Relaxed surfaces of SnZn3In20O32 (P-43m)

Miller indices refer to the conventional cell with roughly a = 9.1 Å. A slab's termination, or an adsorbate's site, needn't be the most stable one. Unless it was free, the lattice is the bulk crystal's, which may come from another functional.

A (111) slab (40 In, 64 O, 2 Sn and 6 Zn atoms), relaxed in r2SCAN+rVV10 with the first 44 atoms held:
112
Lattice="12.9122 0 0 6.4561 11.1823 0 0 0 24.8719" pbc="T T F"
O 6.456 3.727 10.767
O 12.912 3.693 11.028
O 11.173 6.451 11.021
O 14.651 6.451 11.021
O 9.655 9.336 11.028
O 16.17 9.336 11.028
O 12.912 9.463 11.021
O 1.479 0.854 11.051
O 4.995 0.876 11.066
O 7.917 0.876 11.066
O 11.434 0.854 11.051
O 3.256 3.888 11.066
O 9.656 3.888 11.066
O 4.717 6.419 11.066
O 8.195 6.419 11.066
O 6.456 9.475 11.051
In 3.223 1.861 11.763
In 9.689 1.861 11.763
In 6.456 7.461 11.763
In 12.912 7.455 11.771
In 0 0 12.431
In 9.747 5.628 12.441
In 16.077 5.628 12.441
In 12.912 11.109 12.441
Sn 6.456 3.727 13.083
Zn 12.912 3.727 13.083
Zn 9.684 9.319 13.083
Zn 16.14 9.319 13.083
O 12.912 1.779 13.736
O 7.997 10.293 13.736
O 17.828 10.293 13.736
O 11.254 4.719 13.784
O 14.57 4.719 13.784
O 9.714 7.387 13.784
O 16.111 7.387 13.784
O 11.371 10.259 13.784
O 14.453 10.259 13.784
O 6.456 1.544 13.855
O 3.256 1.88 13.906
O 9.656 1.88 13.906
O 4.565 4.819 13.855
O 8.347 4.819 13.855
O 6.456 7.423 13.906
O 12.912 7.455 13.908
In 12.912 3.629 6.887
In 9.599 9.368 6.887
In 16.226 9.368 6.887
Sn 12.912 7.455 7.628
Zn 3.163 1.826 8.429
Zn 9.749 1.826 8.429
Zn 6.456 7.53 8.429
O 11.399 2.825 8.565
O 14.425 2.825 8.565
O 12.912 5.524 8.614
O 11.24 8.42 8.614
O 14.584 8.42 8.614
O 8.146 8.459 8.565
O 17.678 8.459 8.565
O 9.659 11.08 8.565
O 16.165 11.08 8.565
O 4.76 2.748 8.654
O 8.152 2.748 8.654
O 6.456 5.685 8.654
O 0 0 8.791
O 9.731 5.618 8.76
O 16.094 5.618 8.76
O 12.912 11.128 8.76
In 6.456 1.877 9.548
In 4.854 4.653 9.548
In 8.059 4.653 9.548
In 12.912 1.869 9.749
In 11.299 4.636 9.744
In 14.526 4.636 9.744
In 9.665 7.467 9.744
In 16.16 7.467 9.744
In 8.074 10.248 9.749
In 17.75 10.248 9.749
In 11.278 10.261 9.744
In 14.546 10.261 9.744
In 11.281 6.513 15.049
In 14.543 6.513 15.049
In 12.912 9.338 15.049
In 1.61 0.93 15.069
In 11.302 0.93 15.069
In 6.456 9.323 15.069
In 4.844 0.899 15.166
In 8.068 0.899 15.166
In 3.201 3.746 15.166
In 9.711 3.746 15.166
In 4.813 6.538 15.166
In 8.099 6.538 15.166
O 0 0 16.025
O 9.746 5.627 16.147
O 16.079 5.627 16.147
O 12.912 11.111 16.147
O 3.212 0.093 16.21
O 9.7 0.093 16.21
O 1.687 2.735 16.21
O 4.754 2.745 16.219
O 8.158 2.745 16.219
O 11.226 2.735 16.21
O 6.456 5.693 16.219
O 4.93 8.354 16.21
O 7.982 8.354 16.21
In 12.912 3.763 16.281
O 12.912 5.79 16.321
O 11.471 8.287 16.321
O 14.354 8.287 16.321
In 9.715 9.301 16.281
In 16.11 9.301 16.281
In 6.456 3.727 16.478
In 12.912 7.455 18.002

A (111) slab (40 In, 64 O, 2 Sn and 6 Zn atoms), relaxed in r2SCAN+rVV10 with the first 44 atoms held:
112
Lattice="12.9122 0 0 6.4561 11.1823 0 0 0 24.2233" pbc="T T F"
O 0 0 10.777
O 4.717 2.723 11.032
O 8.195 2.723 11.032
O 9.714 5.608 11.039
O 16.111 5.608 11.039
O 6.456 5.735 11.032
O 12.912 11.148 11.039
O 3.2 0.16 11.077
O 9.712 0.16 11.077
O 1.739 2.691 11.077
O 11.173 2.691 11.077
O 12.912 5.748 11.062
O 4.995 8.331 11.077
O 7.917 8.331 11.077
O 11.434 8.309 11.062
O 14.391 8.309 11.062
In 6.456 3.727 11.782
In 12.912 3.733 11.774
In 9.689 9.316 11.774
In 16.135 9.316 11.774
In 12.912 7.455 12.441
In 3.291 1.9 12.452
In 9.621 1.9 12.452
In 6.456 7.382 12.452
Sn 0 0 13.094
Zn 6.456 0 13.094
Zn 3.228 5.591 13.094
Zn 9.684 5.591 13.094
O 11.371 6.565 13.746
O 14.453 6.565 13.746
O 12.912 9.234 13.746
O 4.798 0.991 13.795
O 8.114 0.991 13.795
O 3.258 3.66 13.795
O 9.655 3.66 13.795
O 4.915 6.531 13.795
O 7.997 6.531 13.795
O 1.891 1.092 13.866
O 11.021 1.092 13.866
O 6.456 3.727 13.919
O 12.912 3.695 13.917
O 6.456 8.999 13.866
O 9.656 9.335 13.917
O 16.168 9.335 13.917
In 0 0 6.846
In 9.775 5.643 6.917
In 16.05 5.643 6.917
In 12.912 11.078 6.917
Sn 6.456 3.727 7.627
Zn 12.912 3.738 8.428
Zn 9.693 9.313 8.428
Zn 16.131 9.313 8.428
O 12.912 1.817 8.505
O 8.03 10.274 8.505
O 17.795 10.274 8.505
O 6.456 1.788 8.603
O 4.776 4.697 8.603
O 8.136 4.697 8.603
O 11.241 4.701 8.59
O 14.583 4.701 8.59
O 9.691 7.385 8.59
O 16.133 7.385 8.59
O 11.363 10.279 8.59
O 14.462 10.279 8.59
O 3.259 1.881 8.778
O 9.654 1.881 8.778
O 6.456 7.42 8.778
O 12.912 7.455 8.796
In 1.628 0.94 9.664
In 11.284 0.94 9.664
In 6.456 9.303 9.664
In 4.853 0.918 9.769
In 8.059 0.918 9.769
In 3.222 3.744 9.769
In 9.69 3.744 9.769
In 4.825 6.52 9.769
In 8.087 6.52 9.769
In 11.296 6.522 9.769
In 14.529 6.522 9.769
In 12.912 9.322 9.769
In 4.845 2.797 15.15
In 8.067 2.797 15.15
In 6.456 5.587 15.15
In 12.912 5.597 15.093
In 11.303 8.384 15.093
In 14.521 8.384 15.093
In 3.272 0.023 15.187
In 9.641 0.023 15.187
In 1.656 2.822 15.187
In 11.256 2.822 15.187
In 4.84 8.337 15.187
In 8.072 8.337 15.187
O 12.912 7.455 16.04
O 3.262 1.883 16.164
O 9.65 1.883 16.164
O 12.912 1.953 16.2
O 11.407 4.632 16.23
O 14.418 4.632 16.23
O 6.456 7.416 16.164
O 9.715 7.563 16.23
O 16.11 7.563 16.23
O 8.147 10.206 16.2
O 11.22 10.17 16.23
O 14.605 10.17 16.23
O 17.677 10.206 16.2
O 6.456 1.984 16.252
O 4.946 4.599 16.252
O 7.966 4.599 16.252
In 6.456 0.011 16.352
In 3.238 5.586 16.352
In 9.674 5.586 16.352
In 0 0 16.53

A (100) slab (40 In, 64 O, 2 Sn and 6 Zn atoms), relaxed in r2SCAN+rVV10 with the first 58 atoms held:
112
Lattice="9.1303 0 0 0 9.1303 0 0 0 32.6006" pbc="T T F"
In 2.286 2.286 11.742
In 6.844 6.844 11.742
O 5.737 1.214 12.849
O 7.916 3.393 12.849
O 1.214 5.737 12.849
O 3.393 7.916 12.849
O 1.033 1.033 12.949
In 7.949 1.181 12.929
In 5.71 3.42 12.876
In 3.42 5.71 12.876
In 1.181 7.949 12.929
O 8.097 8.097 12.949
O 3.52 3.52 12.976
O 5.611 5.611 12.976
Zn 4.565 0 14.021
Zn 0 4.565 14.021
O 8.097 1.033 15.094
In 1.181 1.181 15.113
O 5.611 3.52 15.067
O 3.52 5.611 15.067
In 7.949 7.949 15.113
O 1.033 8.097 15.094
O 3.393 1.214 15.193
O 1.214 3.393 15.193
In 3.42 3.42 15.166
In 5.71 5.71 15.166
O 7.916 5.737 15.193
O 5.737 7.916 15.193
In 6.844 2.286 16.3
In 2.286 6.844 16.3
O 1.337 1.337 17.249
O 7.793 7.793 17.249
In 3.473 1.181 17.405
O 3.393 3.393 17.372
In 1.181 3.473 17.405
O 5.737 5.737 17.372
In 7.949 5.657 17.405
In 5.657 7.949 17.405
O 5.638 1.033 17.553
O 8.097 3.492 17.553
O 1.033 5.638 17.553
O 3.492 8.097 17.553
Sn 0 0 18.586
Zn 4.565 4.565 18.586
O 3.492 1.033 19.62
O 1.033 3.492 19.62
O 8.097 5.638 19.62
O 5.638 8.097 19.62
In 5.657 1.181 19.768
O 5.737 3.393 19.8
In 7.949 3.473 19.768
In 1.181 5.657 19.768
O 3.393 5.737 19.8
In 3.473 7.949 19.768
O 7.793 1.337 19.924
O 1.337 7.793 19.924
In 2.286 2.286 20.872
In 6.844 6.844 20.872
In 2.542 6.588 7.089
O 1.427 1.379 8.073
O 7.751 7.704 8.073
In 3.475 1.262 8.399
In 1.246 3.449 8.422
In 7.868 5.655 8.399
In 5.681 7.884 8.422
O 5.517 0.876 8.494
O 8.254 3.613 8.494
O 1.039 5.628 8.475
O 3.502 8.092 8.475
O 3.349 3.386 8.553
O 5.745 5.781 8.553
Sn 9.111 0.02 9.15
Zn 4.576 4.555 9.504
O 3.495 1.03 10.613
In 5.703 1.169 10.606
In 7.961 3.428 10.606
O 1.039 3.513 10.632
O 8.1 5.636 10.613
In 1.164 5.708 10.636
In 3.422 7.967 10.636
O 5.617 8.091 10.632
O 5.77 3.361 10.72
O 3.357 5.774 10.726
O 7.862 1.269 10.764
O 1.26 7.871 10.768
O 1.016 1.03 21.935
O 5.731 1.214 21.941
O 7.916 3.399 21.941
O 8.1 8.114 21.935
In 5.722 3.408 22.013
O 3.533 3.521 21.959
O 5.61 5.598 21.959
O 1.213 5.733 21.95
In 3.406 5.725 22.05
O 3.398 7.917 21.95
In 7.936 1.194 22.059
In 1.197 7.933 22.093
Zn 0.008 4.575 23.224
Zn 4.555 9.123 23.224
In 1.192 1.193 24.143
O 3.32 1.269 24.129
O 1.236 3.293 24.128
O 3.671 5.46 24.141
O 7.861 5.81 24.129
O 5.838 7.895 24.128
In 7.937 7.938 24.143
O 8.08 1.051 24.177
In 3.371 3.375 24.157
O 5.612 3.518 24.16
In 5.755 5.76 24.157
O 0.893 8.237 24.155
In 6.836 2.294 25.59

A (211) slab (60 In, 96 O, 3 Sn and 9 Zn atoms), relaxed in r2SCAN+rVV10 with the first 68 atoms held:
168
Lattice="12.9122 0 0 0 15.8142 0 0 0 27.3735" pbc="T T F"
In 4.835 2.005 11.732
In 8.077 2.005 11.732
O 1.479 13.782 11.722
O 4.995 13.798 11.745
O 7.917 13.798 11.745
O 11.434 13.782 11.722
In 1.621 1.902 11.805
In 11.291 1.902 11.805
O 4.798 5.972 11.86
O 8.114 5.972 11.86
O 1.891 6.043 11.961
O 11.021 6.043 11.961
O 6.456 0.772 12.412
O 0 0.653 12.648
O 3.256 0.823 12.749
O 9.656 0.823 12.749
O 3.258 8.488 12.75
O 9.655 8.488 12.75
Zn 3.228 10.543 12.732
Zn 9.684 10.543 12.732
In 6.456 12.445 12.725
In 0 12.517 12.739
In 3.223 14.494 12.73
In 9.689 14.494 12.73
In 3.291 4.63 12.769
In 9.621 4.63 12.769
O 0 8.481 12.877
O 6.456 8.511 12.889
O 4.717 3.21 13.592
O 8.195 3.21 13.592
O 1.739 3.255 13.56
O 11.173 3.255 13.56
In 4.837 7.246 13.661
In 8.076 7.246 13.661
In 1.67 7.277 13.705
In 11.242 7.277 13.705
O 1.541 11.244 13.673
O 4.915 11.196 13.707
O 7.997 11.196 13.707
O 11.371 11.244 13.673
O 3.258 5.972 14.529
O 9.655 5.972 14.529
In 0 9.901 14.523
Zn 0 0 14.596
Sn 6.456 0 14.596
In 3.165 2.005 14.625
In 9.747 2.005 14.625
In 0 3.952 14.602
In 6.456 3.96 14.596
O 0 6.095 14.564
O 6.456 6.096 14.596
In 6.456 9.891 14.596
O 6.456 13.498 14.596
O 0 13.76 14.562
O 3.256 13.798 14.756
O 9.656 13.798 14.756
O 4.978 8.511 15.45
O 7.935 8.511 15.45
O 1.461 8.526 15.472
O 11.451 8.526 15.472
In 4.835 12.445 15.532
In 8.077 12.445 15.532
In 1.621 12.548 15.459
In 11.291 12.548 15.459
O 1.658 0.701 15.587
O 11.254 0.701 15.587
O 4.565 0.772 15.688
O 8.347 0.772 15.688
In 3.224 12.275 6.974
In 9.688 12.275 6.974
O 1.821 11.14 8.284
O 11.091 11.14 8.284
O 4.618 11.159 8.292
O 8.294 11.159 8.292
In 0 1.83 8.682
In 6.456 2.042 8.718
In 3.226 9.914 9.207
In 9.686 9.914 9.207
O 3.219 13.769 9.171
O 9.693 13.769 9.171
O 0 13.723 9.309
O 6.456 13.714 9.296
Zn 3.237 15.6 9.582
Zn 9.675 15.6 9.582
In 1.611 12.493 9.848
In 11.301 12.493 9.848
In 4.836 12.508 9.863
In 8.076 12.508 9.863
O 4.885 0.706 9.996
O 8.027 0.706 9.996
O 1.786 8.484 9.996
O 4.698 8.491 9.957
O 8.214 8.491 9.957
O 11.126 8.484 9.996
O 1.536 0.665 10.056
O 11.376 0.665 10.056
Sn 0 5.25 10.737
In 6.456 15.176 10.739
In 0 9.231 10.752
In 6.456 9.228 10.773
In 0 15.133 10.82
O 6.456 3.245 10.921
In 3.277 7.353 10.92
In 9.635 7.353 10.92
O 3.226 11.285 10.925
O 6.456 11.294 10.929
O 9.686 11.285 10.925
O 0 11.3 10.952
O 0 3.225 11.098
O 3.196 3.218 11.209
O 9.716 3.218 11.209
Zn 6.456 5.072 11.356
O 3.156 11.281 16.236
O 9.756 11.281 16.236
O 0 11.203 16.257
O 6.456 11.157 16.298
O 3.198 3.284 16.419
O 9.715 3.284 16.419
Zn 3.237 5.257 16.399
Zn 9.675 5.257 16.399
In 0 7.213 16.431
In 3.245 9.272 16.399
In 9.667 9.272 16.399
In 6.456 7.252 16.471
O 6.456 3.25 16.579
O 0 3.369 16.593
In 3.229 15.128 16.614
In 9.683 15.128 16.614
O 4.79 13.836 17.101
O 8.123 13.836 17.101
O 1.621 13.805 17.166
O 11.291 13.805 17.166
O 1.561 6.048 17.354
O 4.888 6.023 17.361
O 8.024 6.023 17.361
O 11.351 6.048 17.354
In 4.861 1.885 17.541
In 8.051 1.885 17.541
In 1.64 2.077 17.455
In 11.272 2.077 17.455
In 0 14.955 17.453
O 6.456 0.595 18.083
O 3.155 0.803 18.116
O 9.757 0.803 18.116
O 0 0.969 18.21
O 0 8.689 18.162
O 6.456 8.659 18.243
Zn 6.456 10.746 18.206
In 6.456 14.266 18.24
In 6.456 4.66 18.313
Sn 0 10.768 18.259
In 0 4.713 18.382
O 3.215 8.638 18.385
O 9.697 8.638 18.385
O 4.942 3.394 19.058
O 7.97 3.394 19.058
O 1.556 3.5 19.075
O 11.356 3.5 19.075
In 1.682 7.382 19.079
In 4.829 7.418 19.091
In 8.084 7.418 19.091
In 11.23 7.382 19.079
In 3.281 4.393 19.521
In 9.631 4.393 19.521
O 6.456 6.283 19.77
O 0 6.39 19.786
O 3.257 6.361 20.067
O 9.655 6.361 20.067
